Relaxed structures: Fm-3m Na2O(110) on P-43m Cu3NbSe4(110)

2 cells of Na2O(110) on 1 of Cu3NbSe4(110), with [001] along [001]; the film is strained by +2.9% and +2.9% in the plane and −1.6% along its normal. The learned potential PET-MAD placed the film on the substrate, for up to three pairs of terminations. DFT then relaxed up to 6 Å on each side of the interface, with the rest of the substrate held and the rest of the film rigid, and the same atoms of each slab alone.

The interface (18 Cu, 40 Na, 6 Nb, 20 O and 24 Se atoms), relaxed in r2SCAN+rVV10:
108
Lattice="5.6223 0 0 0 7.9511 0 0 0 56" pbc="T T F"
Se 4.296 0.237 6.72
Cu 3.053 2.118 7.214
Cu 0.006 0.035 8.738
Se 1.396 5.998 8.691
Nb 2.812 7.944 8.69
Se 1.383 2.058 8.829
Cu 2.852 1.959 10.749
Se 4.225 3.978 10.705
Cu 2.759 5.951 10.687
Se 4.208 7.911 10.704
Se 1.397 1.975 12.701
Cu 0 3.976 12.701
Nb 2.811 3.976 12.701
Se 1.397 5.976 12.701
Se 4.226 0 14.677
Cu 2.811 1.988 14.689
Se 4.226 3.976 14.702
Cu 2.811 5.963 14.689
Cu 0 0 16.677
Nb 2.811 0 16.677
Se 1.397 2 16.677
Se 1.397 5.951 16.677
Se 4.226 0 18.677
Cu 2.811 1.988 18.665
Se 4.226 3.976 18.652
Cu 2.811 5.963 18.665
Se 1.397 1.975 20.652
Cu 0 3.976 20.652
Nb 2.811 3.976 20.652
Se 1.397 5.976 20.652
Se 4.226 0 22.628
Cu 2.811 1.988 22.64
Cu 2.811 5.963 22.64
Se 4.226 3.976 22.653
Cu 0 0 24.628
Nb 2.811 0 24.628
Se 1.397 2 24.628
Se 1.397 5.951 24.628
Se 4.233 3.934 26.527
Cu 2.88 5.919 26.547
Cu 2.808 1.975 26.621
Se 4.235 7.939 26.624
Cu 0.04 3.92 28.443
Se 1.391 5.958 28.506
Se 1.48 1.968 28.634
Nb 2.852 3.971 28.586
Se 4.303 4.229 30.512
Cu 1.177 4.759 30.569
Na 2.702 2.325 32.076
Na 0.063 2.343 32.225
Na 2.696 6.566 32.193
Na 5.609 6.679 32.218
O 1.39 4.476 32.357
O 1.378 0.489 32.478
O 4.2 2.466 34.092
Na 2.839 4.436 34.086
Na 5.558 4.481 34.094
O 4.19 6.472 34.078
Na 2.812 0.514 34.204
Na 5.589 0.505 34.247
Na 2.78 2.492 36.036
Na 5.616 2.506 36.037
O 1.386 4.469 36.02
Na 2.777 6.443 36.017
Na 5.616 6.44 36.036
O 1.388 0.495 36.094
Na 2.799 0.494 37.946
Na 5.598 0.494 37.946
O 4.199 2.481 37.944
Na 2.799 4.47 37.946
Na 5.598 4.47 37.946
O 4.199 6.457 37.944
O 1.388 0.494 39.843
Na 2.787 2.482 39.845
Na 5.61 2.482 39.845
O 1.388 4.469 39.843
Na 2.787 6.458 39.845
Na 5.61 6.458 39.845
Na 2.799 0.494 41.744
Na 5.598 0.494 41.744
O 4.199 2.481 41.742
Na 2.799 4.47 41.744
Na 5.598 4.47 41.744
O 4.199 6.457 41.742
O 1.388 0.494 43.641
Na 2.787 2.482 43.643
Na 5.61 2.482 43.643
O 1.388 4.469 43.641
Na 2.787 6.458 43.643
Na 5.61 6.458 43.643
Na 2.808 0.495 45.53
Na 5.596 0.495 45.531
O 4.2 2.482 45.51
Na 2.808 4.47 45.53
Na 5.596 4.471 45.531
O 4.2 6.458 45.51
Na 2.776 2.484 47.409
Na 5.615 2.482 47.409
Na 2.776 6.459 47.409
Na 5.615 6.458 47.409
O 1.388 0.495 47.499
O 1.388 4.47 47.499
O 4.197 2.485 49.189
O 4.197 6.46 49.189
Na 2.926 0.498 49.338
Na 5.479 0.493 49.342
Na 2.926 4.474 49.338
Na 5.479 4.469 49.342

The strained slab of Fm-3m Na2O(110) alone (40 Na and 20 O atoms), relaxed in r2SCAN+rVV10:
60
Lattice="5.6223 0 0 0 7.9511 0 0 0 30.24" pbc="T T F"
Na 0.12 2.479 6.577
Na 2.673 2.474 6.572
Na 2.673 6.449 6.572
Na 0.12 6.455 6.577
O 1.392 0.489 6.726
O 1.392 4.465 6.726
O 4.205 2.476 8.415
O 4.205 6.451 8.415
Na 2.812 0.487 8.505
Na 5.594 0.489 8.506
Na 2.812 4.463 8.505
Na 5.594 4.465 8.506
O 1.393 0.487 10.404
Na 2.786 2.475 10.384
Na 5.62 2.476 10.384
O 1.393 4.463 10.404
Na 2.786 6.451 10.384
Na 5.62 6.452 10.384
Na 2.803 0.487 12.272
Na 5.602 0.487 12.272
O 4.203 2.474 12.27
Na 2.803 4.463 12.272
Na 5.602 4.463 12.272
O 4.203 6.45 12.27
O 1.392 0.487 14.169
Na 2.791 2.475 14.171
Na 5.614 2.475 14.171
O 1.392 4.462 14.169
Na 2.791 6.451 14.171
Na 5.614 6.451 14.171
Na 2.803 0.487 16.07
Na 5.602 0.487 16.07
O 4.203 2.474 16.069
Na 2.803 4.463 16.07
Na 5.602 4.463 16.07
O 4.203 6.45 16.069
O 1.392 0.487 17.968
Na 2.791 2.475 17.969
Na 5.614 2.475 17.969
O 1.392 4.462 17.968
Na 2.791 6.451 17.969
Na 5.614 6.451 17.969
O 4.204 2.475 19.836
O 4.204 6.451 19.836
Na 2.812 0.488 19.857
Na 5.6 0.488 19.857
Na 2.812 4.463 19.857
Na 5.6 4.464 19.857
Na 2.78 2.477 21.735
Na 5.619 2.475 21.735
Na 2.78 6.452 21.735
Na 5.619 6.451 21.735
O 1.392 0.488 21.825
O 1.392 4.463 21.825
O 4.201 2.478 23.515
O 4.201 6.453 23.515
Na 2.93 0.491 23.664
Na 5.483 0.486 23.668
Na 2.93 4.467 23.664
Na 5.483 4.462 23.668
